Relaxed structures from a DFT study of the intrinsic stacking fault on (111) in a random zinc-blende In0.25Ga0.75P alloy

They can include metastable forms and reference structures, such as a clean host or a free molecule. Learned potentials proposed many of the starting structures, and made any amorphous part.

The alloy (54 Ga, 18 In and 72 P atoms), relaxed in r2SCAN:
144
Lattice="11.8055 -6.8159 0 0 13.6318 0 -1.9676 1.136 19.3081" pbc="T T T"
Ga 5.976 -1.101 0.421
Ga 9.902 -1.108 0.373
Ga -0.022 2.3 0.373
Ga 3.969 2.326 0.4
Ga 7.869 2.281 0.424
Ga 5.895 5.628 0.411
Ga 1.95 5.686 0.382
Ga 9.793 5.672 0.433
In 3.897 9.049 0.435
Ga -0.03 9.052 0.443
In 1.91 12.495 0.393
In 7.918 -4.55 0.456
P 5.962 -1.295 2.769
P 10.001 -1.196 2.757
P -0.103 2.202 2.761
P 4.05 2.348 2.766
P 7.862 2.383 2.799
P 5.876 5.716 2.813
P 9.769 5.683 2.822
P 1.987 5.856 2.762
P -0.015 9.099 2.847
P 1.831 12.411 2.919
P 3.93 9.1 2.966
P 7.878 9.062 2.998
Ga 9.852 -3.404 3.64
In 3.958 -0.035 3.619
In 7.944 -0.008 3.641
Ga 9.823 3.433 3.592
In 1.945 3.468 3.593
Ga 5.928 3.477 3.646
Ga 7.824 6.783 3.649
Ga 0.031 6.859 3.624
Ga -0.094 13.604 3.57
Ga 3.946 6.846 3.654
Ga 1.944 10.181 3.695
Ga 5.909 10.175 3.698
P -0.041 13.64 5.901
P 9.859 -3.246 6.013
P 5.863 3.383 6.049
P 9.711 3.355 5.968
P 7.708 6.716 6.008
P 3.932 6.829 6.036
P 0.022 6.887 6.016
P 5.937 -3.422 6.073
P 4.102 -0.074 6.137
P 1.983 3.561 6.116
P 2.085 10.174 6.054
P 7.917 -0.008 6.166
In 1.999 1.135 6.828
Ga 9.863 1.155 6.827
Ga 7.81 4.492 6.839
Ga 0.012 4.652 6.821
Ga 1.997 7.952 6.84
Ga 5.863 7.952 6.843
In 9.739 7.981 6.818
Ga 4.001 -2.309 6.894
Ga 7.863 -2.267 6.86
Ga 5.985 1.134 6.876
Ga 3.967 4.61 6.852
In -0.019 11.317 6.871
P 7.795 -2.365 9.227
P 6.062 1.063 9.235
P 9.896 1.278 9.192
P 7.86 4.525 9.231
P 0.101 4.615 9.169
P 3.964 4.686 9.222
P 1.98 8.019 9.227
P 5.869 7.967 9.237
P 1.948 0.973 9.326
P 9.679 7.862 9.335
P 3.935 11.356 9.278
P -0.011 11.37 9.408
In 3.984 2.275 10.009
Ga 7.93 2.28 10.027
Ga 5.946 5.723 9.999
Ga 1.986 5.777 9.984
Ga 3.939 9.116 10.042
Ga 5.914 -1.177 10.052
In 9.823 -1.096 10.072
In -0.057 2.259 10.103
Ga 9.789 5.629 10.114
Ga 0.031 9.105 10.074
Ga 7.797 9.06 10.078
Ga 1.977 12.42 10.153
P 1.849 5.759 12.344
P 5.942 -1.14 12.449
P 8.016 2.174 12.402
P 6.018 5.74 12.36
P 0.021 9.065 12.449
P 3.938 9.253 12.421
P 7.853 -4.523 12.455
P 3.927 2.16 12.503
P 9.813 5.633 12.489
P 1.953 12.484 12.537
P 9.83 -1.164 12.607
P -0.158 2.183 12.616
Ga 5.933 -3.387 13.248
Ga 3.969 -0.059 13.244
Ga 9.883 3.363 13.222
In 3.937 6.868 13.242
Ga 7.904 6.859 13.234
Ga 9.775 -3.419 13.343
Ga 7.88 -0.022 13.294
In 1.912 3.429 13.308
In 5.976 3.381 13.278
Ga -0.036 6.833 13.295
Ga 1.938 10.22 13.257
Ga -0.053 13.559 13.303
P 6.033 -3.469 15.627
P 4.051 0.055 15.591
P 9.884 3.296 15.587
P 7.852 6.909 15.606
P 1.868 10.123 15.629
P 9.854 -3.396 15.713
P 7.877 0.01 15.683
P -0.004 6.796 15.685
P -0.129 13.542 15.678
P 5.799 3.373 15.794
P 1.943 3.579 15.814
P 3.947 6.829 15.774
Ga -0.058 11.274 16.422
In 3.947 11.325 16.424
Ga 7.91 -2.256 16.461
In 1.957 1.146 16.492
Ga 5.938 1.131 16.531
Ga 9.856 1.103 16.465
Ga -0.042 4.586 16.548
In 7.897 4.552 16.523
Ga 1.944 7.898 16.487
Ga 5.918 7.948 16.48
Ga 9.778 7.976 16.465
Ga 3.926 4.592 16.576
P 7.966 -2.18 18.841
P -0.142 11.275 18.795
P 3.932 -2.16 18.929
P 5.957 1.154 18.935
P 9.855 1.151 18.87
P -0.007 4.543 18.947
P 3.962 4.536 18.941
P 1.973 7.808 18.863
P 5.877 7.837 18.871
P 9.682 8.026 18.851
P 2.073 1.202 19.022
P 7.875 4.539 19.052

The alloy (54 Ga, 18 In and 72 P atoms), relaxed in r2SCAN:
144
Lattice="11.8055 -6.8159 0 0 13.6318 0 0 -2.272 19.3069" pbc="T T T"
Ga 7.943 -4.518 0.376
Ga 1.938 -1.127 0.403
Ga 5.963 -1.098 0.436
Ga 9.839 -1.117 0.377
Ga 7.853 2.185 0.448
Ga 11.775 2.226 0.425
Ga 0.051 2.299 0.373
Ga 3.916 2.287 0.414
Ga 1.902 5.664 0.422
In 5.898 5.671 0.413
In 3.875 9.1 0.405
In 9.876 5.712 0.463
P 7.933 -4.718 2.733
P 1.853 -1.217 2.785
P 6.037 -1.073 2.794
P 9.839 -1.02 2.765
P 0.157 2.206 2.756
P 11.751 2.25 2.816
P 7.835 2.285 2.839
P 3.95 2.452 2.788
P 1.939 5.699 2.831
P 3.804 9.009 2.928
P 5.908 5.697 2.951
P 9.838 5.659 3.003
In 5.943 -3.459 3.623
In 9.904 -3.413 3.618
Ga 11.789 0.016 3.602
In 3.916 0.051 3.591
Ga 9.796 3.365 3.63
Ga 1.987 3.458 3.619
Ga 1.872 10.184 3.583
Ga 0.005 0.003 3.652
Ga 7.912 0.054 3.663
Ga 5.914 3.443 3.659
Ga 3.912 6.771 3.678
Ga 7.875 6.769 3.706
P 1.925 10.226 5.909
P 11.675 -0.058 5.973
P 0.02 0.161 6.021
P 9.679 3.306 5.998
P 5.9 3.423 6.04
P 1.986 3.482 6.013
P 4.053 6.76 6.042
P 6.075 -3.488 6.14
P 7.839 -0.031 6.06
P 3.954 0.151 6.116
P 7.904 6.802 6.077
P 9.882 -3.416 6.151
In 3.969 -2.277 6.823
Ga 9.779 1.087 6.845
Ga 1.983 1.246 6.817
Ga 3.963 4.544 6.84
Ga 7.834 4.543 6.842
Ga 0.021 4.559 6.828
In 11.704 4.571 6.82
Ga 9.829 -5.672 6.859
Ga 7.956 -2.278 6.881
Ga 5.937 1.201 6.85
In 1.95 7.9 6.868
Ga 5.966 7.909 6.895
P 9.757 -5.769 9.226
P 8.031 -2.341 9.237
P 9.826 1.12 9.238
P 2.069 1.213 9.166
P 5.934 1.28 9.224
P 3.946 4.614 9.229
P 7.835 4.563 9.237
P 0.058 4.688 9.193
P 3.912 -2.433 9.321
P 11.643 4.456 9.336
P 5.901 7.948 9.278
P 1.954 7.963 9.405
In 5.948 -1.135 10.004
Ga 9.902 -1.127 10.032
Ga 7.913 2.322 10.005
Ga 3.956 2.37 9.986
Ga 5.904 5.709 10.049
Ga 7.878 -4.579 10.05
In 11.788 -4.503 10.065
In 1.907 -1.143 10.096
Ga 11.755 2.222 10.115
Ga 1.999 5.701 10.076
Ga 9.763 5.654 10.079
Ga 3.944 9.012 10.145
P 3.821 2.347 12.346
P 7.906 -4.538 12.445
P 9.995 -1.238 12.409
P 7.989 2.34 12.369
P 5.904 5.843 12.431
P 5.893 -1.257 12.498
P 11.783 2.22 12.489
P 1.996 5.66 12.453
P 9.818 5.701 12.456
P 3.923 9.074 12.525
P 11.796 -4.575 12.598
P 1.803 -1.223 12.609
Ga 9.882 3.452 13.246
Ga 0.055 6.77 13.237
Ga 7.899 6.854 13.233
Ga 11.736 -6.825 13.343
Ga 5.928 -3.472 13.253
Ga 9.851 -3.436 13.299
In 3.878 0.011 13.302
In 7.944 -0.029 13.252
Ga 1.928 3.424 13.278
In 5.902 3.458 13.262
Ga 3.908 6.822 13.273
Ga 1.921 10.15 13.28
P 5.998 -3.359 15.605
P 9.842 3.51 15.625
P 0.06 6.708 15.608
P 7.998 6.788 15.602
P 1.855 10.137 15.645
P 9.843 -3.406 15.692
P 0.01 0.022 15.715
P 1.952 3.392 15.658
P 3.836 6.743 15.654
P 7.762 -0.04 15.76
P 3.904 0.157 15.808
P 5.91 3.423 15.8
Ga 7.896 4.583 16.429
Ga 9.872 -5.67 16.5
In 3.908 -2.266 16.528
Ga 7.895 -2.278 16.5
In 9.852 1.131 16.504
Ga 1.928 1.19 16.52
Ga 0.015 4.505 16.474
Ga 3.881 4.504 16.466
Ga 11.799 4.574 16.454
Ga 1.906 7.902 16.456
In 5.927 7.921 16.482
Ga 5.892 1.158 16.563
P 0.108 -2.186 18.837
P 3.79 4.471 18.828
P 7.888 4.67 18.792
P 1.807 8.017 18.844
P 9.887 -5.652 18.908
P 7.888 -2.296 18.889
P 11.793 -2.284 18.884
P 5.92 0.994 18.919
P 1.972 1.162 18.908
P 6.003 -5.612 19.011
P 9.806 1.02 19.025
P 3.944 -2.294 19.073

The alloy (54 Ga, 18 In and 72 P atoms), relaxed in r2SCAN:
144
Lattice="11.8055 -6.8159 0 0 13.6318 0 1.9676 1.136 19.3072" pbc="T T T"
Ga 9.896 -1.107 0.338
In 11.819 -4.545 0.423
In 5.88 -1.111 0.438
Ga 3.904 2.319 0.42
Ga 7.912 2.298 0.402
Ga 11.823 2.276 0.411
Ga 9.829 5.632 0.441
Ga 2.015 5.715 0.387
Ga 5.9 5.699 0.385
In 7.874 9.047 0.436
Ga 1.894 12.448 0.419
Ga 3.857 9.058 0.451
P 9.887 -1.305 2.704
P 3.826 2.216 2.796
P 7.985 2.324 2.768
P 11.811 2.377 2.788
P 2.122 5.623 2.765
P 9.805 5.714 2.832
P 5.925 5.864 2.767
P 1.885 12.476 2.814
P 3.896 9.105 2.852
P 11.802 -4.572 2.974
P 5.782 -1.206 2.954
P 7.88 9.098 2.966
Ga 3.829 -0.031 3.562
In 7.918 -0.046 3.641
In 11.858 -0.016 3.623
Ga 1.964 3.415 3.644
In 5.89 3.472 3.597
Ga 9.867 3.463 3.633
Ga 11.756 6.781 3.646
Ga 3.959 6.863 3.624
Ga 1.944 10.244 3.62
Ga 9.848 -3.451 3.692
Ga 7.881 6.849 3.666
Ga 5.88 10.18 3.678
P 3.887 0.004 5.895
P 9.799 3.379 6.042
P 1.979 3.57 6.018
P 11.644 6.719 6.007
P 7.866 6.828 6.045
P 3.954 6.886 6.016
P 1.836 10.17 5.985
P 6.021 10.168 6.043
P 9.875 -3.417 6.068
P 5.922 3.562 6.119
P 8.047 -0.077 6.152
P 11.845 -0.01 6.154
In 5.931 1.131 6.815
In 1.868 1.165 6.821
Ga 11.738 4.495 6.841
Ga 3.945 4.65 6.818
Ga 1.985 7.964 6.827
Ga 5.928 7.951 6.841
Ga 9.799 7.956 6.84
Ga 7.935 -2.316 6.894
Ga 11.795 -2.263 6.866
Ga 9.926 1.136 6.886
Ga 7.905 4.607 6.854
In 3.92 11.314 6.867
P 11.726 -2.361 9.233
P 10.001 1.066 9.244
P 11.787 4.526 9.233
P 4.035 4.614 9.168
P 7.898 4.683 9.226
P 5.911 8.019 9.226
P 9.802 7.97 9.235
P 2.018 8.089 9.193
P 7.869 -2.279 9.278
P 1.806 1.046 9.337
P 5.88 0.972 9.316
P 3.923 11.37 9.403
In 7.917 2.268 10.008
Ga 11.869 2.285 10.038
Ga 9.876 5.728 10.002
Ga 5.921 5.777 9.982
Ga 7.871 9.112 10.043
Ga 11.731 -4.569 10.077
Ga 5.914 -1.212 10.145
Ga 9.845 -1.175 10.059
In 3.877 2.258 10.102
In 1.954 5.717 10.079
Ga 3.96 9.105 10.066
Ga 1.915 12.441 10.107
P 5.792 5.761 12.343
P 11.963 2.184 12.415
P 9.951 5.75 12.364
P 3.957 9.067 12.439
P 7.872 9.248 12.421
P 11.793 -4.519 12.452
P 5.896 -1.148 12.527
P 9.88 -1.137 12.457
P 7.873 2.148 12.503
P 1.944 12.443 12.48
P 3.785 2.181 12.616
P 1.972 5.647 12.616
Ga 9.865 -3.388 13.24
Ga 11.846 6.863 13.224
Ga 2.029 10.184 13.245
Ga 5.869 10.223 13.242
Ga 3.884 -0.084 13.28
Ga 7.904 -0.066 13.268
Ga 11.828 -0.018 13.288
In 5.862 3.427 13.294
In 9.91 3.39 13.273
Ga 3.908 6.842 13.293
In 7.869 6.869 13.267
Ga 1.911 3.387 13.354
P 9.957 -3.469 15.613
P 3.809 -0.108 15.647
P 7.975 0.048 15.626
P 11.799 6.914 15.592
P 2.044 10.123 15.622
P 5.793 10.135 15.611
P 11.825 0.019 15.671
P 1.989 3.405 15.729
P 3.946 6.816 15.68
P 9.726 3.389 15.788
P 5.895 3.579 15.796
P 7.874 6.837 15.806
In 7.866 -2.33 16.439
Ga 11.835 -2.255 16.425
Ga 1.935 1.124 16.469
Ga 9.884 1.144 16.501
In 5.854 1.151 16.478
Ga 3.914 4.6 16.499
In 11.836 4.558 16.496
Ga 1.999 7.921 16.482
Ga 5.878 7.94 16.513
Ga 9.868 7.947 16.467
Ga 3.91 11.294 16.482
Ga 7.854 4.595 16.614
P 11.794 -2.156 18.784
P 9.867 7.81 18.849
P 9.938 1.203 18.885
P 4.019 4.644 18.871
P 2.019 7.976 18.897
P 5.911 7.972 18.904
P 3.92 11.337 18.892
P 7.726 11.279 18.948
P 1.922 14.642 18.863
P 5.741 1.207 19.001
P 7.878 4.54 18.995
P 11.841 4.536 19.017

The alloy (54 Ga, 18 In and 72 P atoms), relaxed in r2SCAN:
144
Lattice="11.8055 -6.8159 0 0 13.6318 0 0 -2.272 19.3034" pbc="T T T"
In 9.888 -5.691 0.37
In 3.891 -2.266 0.403
Ga 7.933 -2.162 0.381
Ga 9.834 1.127 0.412
Ga 1.947 1.2 0.391
Ga 5.959 1.209 0.42
Ga 3.895 4.524 0.408
Ga 7.868 4.513 0.428
Ga 0.019 4.604 0.362
Ga 1.897 7.906 0.391
In 5.905 7.867 0.377
Ga 0.005 11.336 0.437
P 7.892 -2.115 2.745
P 0.112 4.639 2.744
P 9.865 1.141 2.806
P 1.809 1.244 2.771
P 6.028 1.231 2.798
P 3.944 4.519 2.807
P 7.872 4.531 2.819
P 11.779 4.548 2.835
P 1.974 7.922 2.797
P 9.792 -5.803 2.898
P 3.803 -2.335 2.909
P 5.921 7.769 2.897
Ga 11.782 -6.817 3.642
In 5.94 -3.452 3.642
In 9.888 -3.387 3.649
In 3.91 0.088 3.611
Ga 5.922 3.447 3.623
Ga 9.809 3.39 3.584
Ga 1.972 3.465 3.609
Ga 0.006 6.84 3.59
Ga 3.923 6.758 3.628
Ga 1.879 10.164 3.582
Ga 7.913 0.067 3.652
Ga 7.87 6.721 3.697
P 1.93 10.193 5.919
P 11.675 -0.064 5.971
P 0.016 0.142 6.024
P 9.676 3.315 5.971
P 5.899 3.436 6.023
P 1.979 3.483 6.014
P 4.057 6.758 6.011
P 7.83 -0.026 6.059
P 3.953 0.163 6.138
P 7.911 6.774 6.077
P 6.081 -3.488 6.161
P 9.88 -3.415 6.18
In 3.965 -2.278 6.822
Ga 9.779 1.094 6.828
Ga 1.972 1.244 6.822
Ga 3.96 4.547 6.83
In 11.709 4.55 6.822
Ga 0.02 4.558 6.842
Ga 9.829 -5.684 6.86
Ga 7.956 -2.272 6.9
Ga 5.938 1.216 6.853
Ga 7.835 4.532 6.852
In 1.955 7.875 6.879
Ga 5.97 7.898 6.884
P 9.756 -5.774 9.228
P 9.826 1.121 9.227
P 2.06 1.209 9.171
P 5.933 1.284 9.225
P 3.945 4.615 9.221
P 7.837 4.554 9.244
P 0.056 4.685 9.206
P 3.912 -2.435 9.325
P 8.028 -2.341 9.252
P 11.646 4.449 9.338
P 5.902 7.939 9.269
P 1.96 7.953 9.41
In 5.945 -1.13 10.01
Ga 9.898 -1.121 10.034
Ga 7.914 2.316 10.011
Ga 3.949 2.372 9.977
Ga 5.905 5.704 10.046
Ga 7.876 -4.586 10.053
In 11.783 -4.508 10.078
In 1.907 -1.148 10.107
Ga 11.758 2.215 10.109
Ga 2 5.695 10.083
Ga 9.765 5.651 10.078
Ga 3.95 9.008 10.143
P 3.812 2.355 12.335
P 7.905 -4.546 12.449
P 9.986 -1.227 12.411
P 7.987 2.341 12.372
P 5.906 5.844 12.428
P 5.897 -1.248 12.505
P 11.79 2.218 12.482
P 1.993 5.659 12.458
P 9.824 5.699 12.454
P 3.93 9.071 12.525
P 11.794 -4.579 12.613
P 1.808 -1.226 12.624
Ga 9.89 3.449 13.231
Ga 0.051 6.772 13.235
Ga 7.904 6.839 13.243
Ga 5.932 -3.468 13.252
Ga 9.846 -3.429 13.29
In 3.881 0.025 13.299
In 7.941 -0.018 13.28
Ga 1.925 3.426 13.288
In 5.893 3.459 13.251
Ga 3.909 6.816 13.272
Ga 1.929 10.14 13.285
Ga 11.737 -6.834 13.362
P 6.003 -3.355 15.603
P 9.856 3.498 15.601
P 0.051 6.708 15.603
P 8.006 6.755 15.618
P 9.832 -3.395 15.676
P 0.007 0 15.74
P 1.944 3.393 15.671
P 3.839 6.728 15.654
P 1.872 10.113 15.653
P 7.757 -0.016 15.795
P 3.911 0.184 15.803
P 5.891 3.43 15.786
Ga 7.899 4.526 16.419
In 5.933 7.914 16.446
Ga 9.866 -5.655 16.478
Ga 7.894 -2.262 16.5
In 3.913 -2.239 16.493
In 9.862 1.146 16.521
Ga 1.923 1.184 16.517
Ga 0 4.51 16.462
Ga 3.874 4.502 16.49
Ga 1.911 7.869 16.458
Ga 0.006 11.352 16.46
Ga 5.883 1.196 16.589
P 7.917 4.394 18.77
P 1.853 7.851 18.84
P 0.143 11.272 18.835
P 9.86 -5.549 18.857
P 11.764 -2.258 18.858
P 7.872 -2.212 18.878
P 1.931 1.165 18.89
P 3.787 4.474 18.858
P 6.036 -5.621 18.952
P 3.958 -2.11 19.019
P 9.844 1.128 19.045
P 5.894 1.176 18.951

The alloy (54 Ga, 18 In and 72 P atoms), relaxed in r2SCAN:
144
Lattice="11.8055 -6.8159 0 0 13.6318 0 1.9676 1.136 19.3081" pbc="T T T"
Ga 11.787 -2.253 0.367
Ga 7.924 -2.231 0.396
Ga 1.954 1.177 0.418
Ga 5.912 1.175 0.395
Ga 9.839 1.153 0.37
Ga 3.864 4.548 0.386
Ga 7.894 4.531 0.41
Ga 11.823 4.517 0.418
Ga 1.917 7.928 0.356
In 5.896 7.888 0.414
In 9.886 7.955 0.388
In 3.898 11.355 0.448
P 9.853 1.273 2.736
P 2.084 8.042 2.741
P 7.898 -2.433 2.77
P 11.756 -2.387 2.753
P 1.917 1.14 2.82
P 5.795 1.084 2.755
P 3.787 4.646 2.768
P 7.985 4.648 2.79
P 11.852 4.564 2.813
P 5.925 7.912 2.95
P 9.844 7.931 2.925
P 3.947 11.323 2.975
Ga 3.869 -0.015 3.554
In 7.89 -0.048 3.615
In 11.855 0 3.618
Ga 1.923 3.417 3.592
In 5.884 3.473 3.596
Ga 9.88 3.472 3.618
Ga 11.789 6.795 3.634
Ga 3.926 6.86 3.643
Ga 1.958 10.231 3.638
Ga 9.842 -3.463 3.653
Ga 7.899 6.835 3.693
Ga 5.939 10.179 3.658
P 3.917 0.011 5.899
P 9.88 -3.429 6.047
P 9.8 3.382 6.039
P 1.967 3.563 5.986
P 11.66 6.72 6.007
P 3.938 6.891 6.039
P 1.831 10.153 6.008
P 6.057 10.177 6.034
P 8.039 -0.079 6.137
P 5.92 3.57 6.125
P 7.877 6.834 6.072
P 11.845 -0.011 6.156
In 5.943 1.143 6.837
In 1.887 1.165 6.819
Ga 11.74 4.495 6.848
Ga 3.931 4.645 6.811
Ga 5.931 7.957 6.841
In 3.934 11.309 6.85
Ga 7.954 -2.313 6.897
Ga 11.792 -2.27 6.852
Ga 9.92 1.136 6.874
Ga 7.909 4.609 6.863
Ga 1.976 7.957 6.86
Ga 9.815 7.956 6.852
P 11.726 -2.364 9.22
P 9.996 1.066 9.235
P 11.787 4.527 9.238
P 4.027 4.611 9.163
P 7.9 4.685 9.233
P 5.912 8.023 9.228
P 9.809 7.969 9.244
P 2.016 8.089 9.219
P 7.879 -2.279 9.276
P 1.815 1.047 9.335
P 5.887 0.976 9.334
P 3.929 11.367 9.392
In 7.922 2.274 10.02
Ga 11.858 2.285 10.042
Ga 9.878 5.727 10.015
Ga 5.914 5.776 9.976
Ga 7.874 9.114 10.045
Ga 11.738 -4.57 10.075
Ga 5.918 -1.217 10.14
Ga 9.85 -1.174 10.053
In 3.88 2.261 10.112
In 1.947 5.71 10.082
Ga 3.964 9.107 10.077
Ga 1.921 12.44 10.102
P 5.777 5.759 12.337
P 11.792 -4.524 12.449
P 9.875 -1.137 12.448
P 11.945 2.18 12.418
P 9.952 5.744 12.379
P 7.87 9.247 12.424
P 5.895 -1.154 12.521
P 7.863 2.158 12.514
P 3.956 9.065 12.452
P 1.946 12.439 12.476
P 3.778 2.182 12.626
P 1.953 5.642 12.617
Ga 9.869 -3.386 13.232
Ga 11.854 6.861 13.228
Ga 2.017 10.176 13.235
Ga 3.889 -0.086 13.274
Ga 7.901 -0.062 13.251
Ga 11.812 -0.02 13.296
In 5.85 3.435 13.311
In 9.903 3.386 13.302
Ga 3.89 6.832 13.291
In 7.859 6.863 13.255
Ga 5.873 10.223 13.261
Ga 1.9 3.387 13.361
P 9.967 -3.465 15.604
P 3.826 -0.109 15.638
P 7.972 0.055 15.602
P 11.82 6.92 15.599
P 2.024 10.11 15.607
P 5.805 10.138 15.637
P 11.801 0.016 15.683
P 1.974 3.408 15.737
P 3.917 6.797 15.678
P 9.722 3.382 15.822
P 5.882 3.592 15.818
P 7.865 6.834 15.792
In 7.893 -2.31 16.431
Ga 9.863 7.947 16.428
Ga 3.885 11.284 16.446
Ga 11.828 -2.249 16.454
Ga 1.97 1.133 16.468
Ga 9.859 1.129 16.532
In 5.868 1.157 16.471
Ga 3.886 4.585 16.528
In 11.834 4.563 16.495
Ga 1.974 7.91 16.479
Ga 5.851 7.915 16.479
Ga 7.852 4.604 16.619
P 11.812 -2.157 18.822
P 2.103 1.053 18.848
P 9.875 7.825 18.784
P 5.767 7.896 18.84
P 3.834 11.274 18.826
P 7.984 -2.219 18.933
P 9.833 1.163 18.921
P 3.883 4.555 18.906
P 1.935 7.949 18.884
P 5.898 1.264 18.988
P 7.858 4.583 18.989
P 11.822 4.553 19.01

The alloy (54 Ga, 18 In and 72 P atoms), relaxed in r2SCAN:
144
Lattice="11.8055 -6.8159 0 0 13.6318 0 -1.9676 1.136 19.3069" pbc="T T T"
In 9.878 -5.672 0.403
Ga 7.911 -2.221 0.405
Ga 9.856 1.139 0.388
Ga 1.953 1.171 0.365
Ga 5.939 1.215 0.391
Ga 3.915 4.548 0.389
Ga 7.868 4.515 0.426
Ga -0.033 4.609 0.37
Ga 1.899 7.91 0.385
In 5.892 7.896 0.41
Ga 0.018 11.32 0.427
In 3.905 11.343 0.408
P 1.832 1.092 2.73
P 7.837 -2.391 2.784
P 9.959 1.215 2.764
P 5.928 1.29 2.753
P 4.041 4.637 2.774
P 7.896 4.571 2.817
P -0.149 4.651 2.755
P 1.978 7.925 2.794
P 0.034 11.338 2.822
P 5.907 7.916 2.942
P 9.794 7.953 2.946
P 3.946 11.186 2.919
Ga 9.808 -3.386 3.633
In 3.939 -0.017 3.611
In 7.92 0 3.637
Ga 9.849 3.435 3.578
In 1.94 3.473 3.588
Ga 5.938 3.481 3.637
Ga 3.932 6.84 3.647
Ga 0.017 6.864 3.615
Ga 1.964 10.156 3.648
Ga -0.053 13.593 3.565
Ga 7.842 6.784 3.671
Ga 5.921 10.15 3.681
P -0.003 13.613 5.906
P 9.846 -3.248 6.017
P 9.712 3.347 5.965
P 5.862 3.386 6.05
P 7.719 6.716 6.034
P 3.924 6.837 6.041
P 0.018 6.889 6.017
P 2.096 10.156 6.024
P 5.955 -3.436 6.068
P 4.104 -0.071 6.135
P 1.983 3.562 6.119
P 7.91 -0.009 6.17
In 2.009 1.138 6.846
Ga 9.858 1.15 6.832
Ga 7.814 4.488 6.845
Ga 0.006 4.65 6.816
Ga 1.991 7.949 6.847
In 9.77 7.97 6.812
Ga 7.861 -2.268 6.873
Ga 5.982 1.138 6.881
Ga 3.966 4.615 6.853
Ga 5.865 7.948 6.855
In -0.006 11.291 6.869
Ga 4.007 11.314 6.871
P 7.791 -2.364 9.235
P 6.058 1.066 9.24
P 9.892 1.275 9.199
P 7.858 4.522 9.237
P 0.097 4.615 9.167
P 3.963 4.689 9.225
P 1.976 8.021 9.231
P 5.868 7.966 9.246
P 1.948 0.978 9.341
P 9.688 7.861 9.332
P 3.936 11.352 9.26
P -0.008 11.364 9.405
In 3.985 2.279 10.019
Ga 7.929 2.279 10.035
Ga 5.945 5.723 10.01
Ga 1.983 5.776 9.982
Ga 3.937 9.117 10.044
Ga 5.908 -1.176 10.05
In 9.821 -1.099 10.08
In -0.06 2.264 10.116
Ga 9.792 5.626 10.107
Ga 0.028 9.104 10.079
Ga 7.803 9.057 10.074
Ga 1.983 12.415 10.142
P 1.848 5.758 12.341
P 5.94 -1.14 12.446
P 8.018 2.175 12.411
P 6.019 5.742 12.375
P 3.938 9.252 12.421
P 7.863 -4.527 12.45
P 3.93 2.162 12.513
P 9.82 5.626 12.48
P 0.023 9.063 12.454
P 1.963 12.479 12.524
P 9.828 -1.174 12.616
P -0.157 2.181 12.631
Ga 5.939 -3.389 13.232
Ga 3.969 -0.059 13.248
Ga 9.888 3.363 13.232
Ga 7.917 6.857 13.231
Ga 7.877 -0.023 13.292
In 1.912 3.433 13.314
In 5.977 3.382 13.291
Ga -0.04 6.83 13.291
In 3.929 6.869 13.251
Ga 1.938 10.222 13.261
Ga -0.043 13.545 13.284
Ga 9.772 -3.427 13.369
P 6.036 -3.471 15.605
P 4.039 0.057 15.598
P 9.886 3.302 15.6
P 7.876 6.913 15.602
P 1.865 10.138 15.638
P 7.863 0.014 15.68
P -0.02 6.799 15.676
P -0.107 13.523 15.652
P 9.843 -3.405 15.75
P 5.79 3.38 15.809
P 1.935 3.593 15.82
P 3.924 6.844 15.787
Ga 5.926 7.943 16.44
In 3.961 11.32 16.412
Ga 7.89 -2.248 16.466
Ga 5.927 1.132 16.532
Ga 9.842 1.102 16.456
In 1.943 1.158 16.48
Ga -0.052 4.598 16.549
In 7.892 4.56 16.513
Ga 1.908 7.919 16.486
Ga 9.83 7.944 16.467
Ga -0.056 11.278 16.45
Ga 3.917 4.607 16.579
P 7.874 -2.148 18.838
P 9.805 1.147 18.848
P 5.938 7.816 18.8
P -0.106 11.256 18.832
P -1.846 14.676 18.842
P 4.061 -2.221 18.91
P 5.906 1.17 18.926
P -0.048 4.579 18.936
P 3.931 4.588 18.934
P 1.826 7.899 18.852
P 1.99 1.27 19
P 7.877 4.546 19.033
